Relaxed structures: Ti5In2N3

In Ti5In2N3, one In atom in 8 was replaced by Ge, Tl or Pb. All runs used one cell of 40 atoms, in which the atoms and the lattice relaxed.

Ge substituting for In in Ti5In2N3 (R-3m), 1 in 8, relaxed in r2SCAN:
{"group": "R3m", "cell": {"a": 6.101, "c": 48.999}, "sites": [["Ge", "3a", 0, 0, 0.5952], ["In", "3a", 0, 0, 0.4043], ["In", "9b", 0.1668, 0.3336, 0.7378], ["In", "9b", 0.1681, 0.3363, 0.9286], ["N", "3a", 0, 0, 0.1418], ["N", "3a", 0, 0, 0.8592], ["N", "3a", 0, 0, 0.999], ["N", "9b", 0.1668, 0.3336, 0.4753], ["N", "9b", 0.1673, 0.3345, 0.3326], ["N", "9b", 0.1675, 0.3349, 0.1925], ["Ti", "3a", 0, 0, 0.2138], ["Ti", "3a", 0, 0, 0.31], ["Ti", "3a", 0, 0, 0.5004], ["Ti", "3a", 0, 0, 0.6889], ["Ti", "3a", 0, 0, 0.7867], ["Ti", "9b", 0.0012, 0.5006, 0.6887], ["Ti", "9b", 0.0013, 0.5007, 0.5007], ["Ti", "9b", 0.0027, 0.5014, 0.215], ["Ti", "9b", 0.0028, 0.5014, 0.3091], ["Ti", "9b", 0.1667, 0.3334, 0.12]]}

Ge substituting for In in Ti5In2N3 (R-3m), 1 in 8, relaxed in PBEsol:
{"group": "R3m", "cell": {"a": 6.066, "c": 48.574}, "sites": [["Ge", "3a", 0, 0, 0.5952], ["In", "3a", 0, 0, 0.4043], ["In", "9b", 0.1668, 0.3336, 0.7378], ["In", "9b", 0.168, 0.3359, 0.9286], ["N", "3a", 0, 0, 0.1417], ["N", "3a", 0, 0, 0.8594], ["N", "3a", 0, 0, 0.9989], ["N", "9b", 0.1668, 0.3336, 0.4752], ["N", "9b", 0.1673, 0.3345, 0.3326], ["N", "9b", 0.1674, 0.3349, 0.1925], ["Ti", "3a", 0, 0, 0.2137], ["Ti", "3a", 0, 0, 0.3101], ["Ti", "3a", 0, 0, 0.5005], ["Ti", "3a", 0, 0, 0.6888], ["Ti", "3a", 0, 0, 0.7868], ["Ti", "9b", 0.0012, 0.5006, 0.6887], ["Ti", "9b", 0.0012, 0.5006, 0.5006], ["Ti", "9b", 0.0028, 0.5014, 0.2148], ["Ti", "9b", 0.0028, 0.5014, 0.3092], ["Ti", "9b", 0.1667, 0.3334, 0.1202]]}

Tl substituting for In in Ti5In2N3 (R-3m), 1 in 8, relaxed in r2SCAN:
{"group": "R3m", "cell": {"a": 6.13, "c": 49.255}, "sites": [["In", "3a", 0, 0, 0.4047], ["In", "9b", 0, 0.5, 0.4047], ["In", "9b", 0.1668, 0.3335, 0.9286], ["N", "3a", 0, 0, 0.0001], ["N", "3a", 0, 0, 0.1414], ["N", "3a", 0, 0, 0.8585], ["N", "9b", 0.1667, 0.3334, 0.3333], ["N", "9b", 0.1667, 0.3334, 0.4748], ["N", "9b", 0.1667, 0.3334, 0.1918], ["Ti", "3a", 0, 0, 0.2133], ["Ti", "3a", 0, 0, 0.3107], ["Ti", "3a", 0, 0, 0.5], ["Ti", "3a", 0, 0, 0.6893], ["Ti", "3a", 0, 0, 0.7866], ["Ti", "9b", 0.1667, 0.3334, 0.12], ["Ti", "9b", 0.1667, 0.3335, 0.0228], ["Ti", "9b", 0.1668, 0.3336, 0.8333], ["Ti", "9b", 0.167, 0.3339, 0.5466], ["Ti", "9b", 0.1672, 0.3344, 0.6441], ["Tl", "3a", 0, 0, 0.5954]]}

Tl substituting for In in Ti5In2N3 (R-3m), 1 in 8, relaxed in PBEsol:
{"group": "R3m", "cell": {"a": 6.097, "c": 48.789}, "sites": [["In", "3a", 0, 0, 0.4047], ["In", "9b", 0.1667, 0.3333, 0.7381], ["In", "9b", 0.1668, 0.3336, 0.9286], ["N", "3a", 0, 0, 0.0001], ["N", "3a", 0, 0, 0.1414], ["N", "3a", 0, 0, 0.8585], ["N", "9b", 0, 0.5, 0], ["N", "9b", 0.1667, 0.3334, 0.1919], ["N", "9b", 0.1667, 0.3334, 0.4747], ["Ti", "3a", 0, 0, 0.2131], ["Ti", "3a", 0, 0, 0.3108], ["Ti", "3a", 0, 0, 0.5], ["Ti", "3a", 0, 0, 0.6893], ["Ti", "3a", 0, 0, 0.7868], ["Ti", "9b", 0.1667, 0.3334, 0.1201], ["Ti", "9b", 0.1667, 0.3334, 0.0226], ["Ti", "9b", 0.1668, 0.3336, 0.8333], ["Ti", "9b", 0.1669, 0.3338, 0.5464], ["Ti", "9b", 0.1671, 0.3342, 0.6442], ["Tl", "3a", 0, 0, 0.5954]]}

Pb substituting for In in Ti5In2N3 (R-3m), 1 in 8, relaxed in r2SCAN:
{"group": "R3m", "cell": {"a": 6.13, "c": 49.304}, "sites": [["In", "3a", 0, 0, 0.5953], ["In", "9b", 0.0001, 0.5, 0.5953], ["In", "9b", 0.0005, 0.5002, 0.4047], ["N", "3a", 0, 0, 0.1418], ["N", "3a", 0, 0, 0.8586], ["N", "3a", 0, 0, 0.9998], ["N", "9b", 0.0003, 0.5002, 0.8585], ["N", "9b", 0.0005, 0.5002, 0.9999], ["N", "9b", 0.0006, 0.5003, 0.1416], ["Pb", "3a", 0, 0, 0.4046], ["Ti", "3a", 0, 0, 0.2134], ["Ti", "3a", 0, 0, 0.3105], ["Ti", "3a", 0, 0, 0.5002], ["Ti", "3a", 0, 0, 0.6895], ["Ti", "3a", 0, 0, 0.7866], ["Ti", "9b", 0.0001, 0.5001, 0.2134], ["Ti", "9b", 0.0003, 0.5001, 0.3105], ["Ti", "9b", 0.0012, 0.5006, 0.7866], ["Ti", "9b", 0.0019, 0.501, 0.6895], ["Ti", "9b", 0.1667, 0.3334, 0.8333]]}

Pb substituting for In in Ti5In2N3 (R-3m), 1 in 8, relaxed in PBEsol:
{"group": "R3m", "cell": {"a": 6.097, "c": 48.84}, "sites": [["In", "3a", 0, 0, 0.4047], ["In", "9b", 0.1667, 0.3334, 0.7381], ["In", "9b", 0.1669, 0.3337, 0.9286], ["N", "3a", 0, 0, 0.0002], ["N", "3a", 0, 0, 0.1413], ["N", "3a", 0, 0, 0.8583], ["N", "9b", 0.1668, 0.3336, 0.4748], ["N", "9b", 0.1669, 0.3337, 0.3334], ["N", "9b", 0.1669, 0.3339, 0.1918], ["Pb", "3a", 0, 0, 0.5954], ["Ti", "3a", 0, 0, 0.2132], ["Ti", "3a", 0, 0, 0.3106], ["Ti", "3a", 0, 0, 0.4999], ["Ti", "3a", 0, 0, 0.6894], ["Ti", "3a", 0, 0, 0.7868], ["Ti", "9b", 0.1667, 0.3334, 0.8333], ["Ti", "9b", 0.1667, 0.3335, 0.1201], ["Ti", "9b", 0.1668, 0.3336, 0.0227], ["Ti", "9b", 0.1672, 0.3343, 0.5465], ["Ti", "9b", 0.1675, 0.335, 0.644]]}
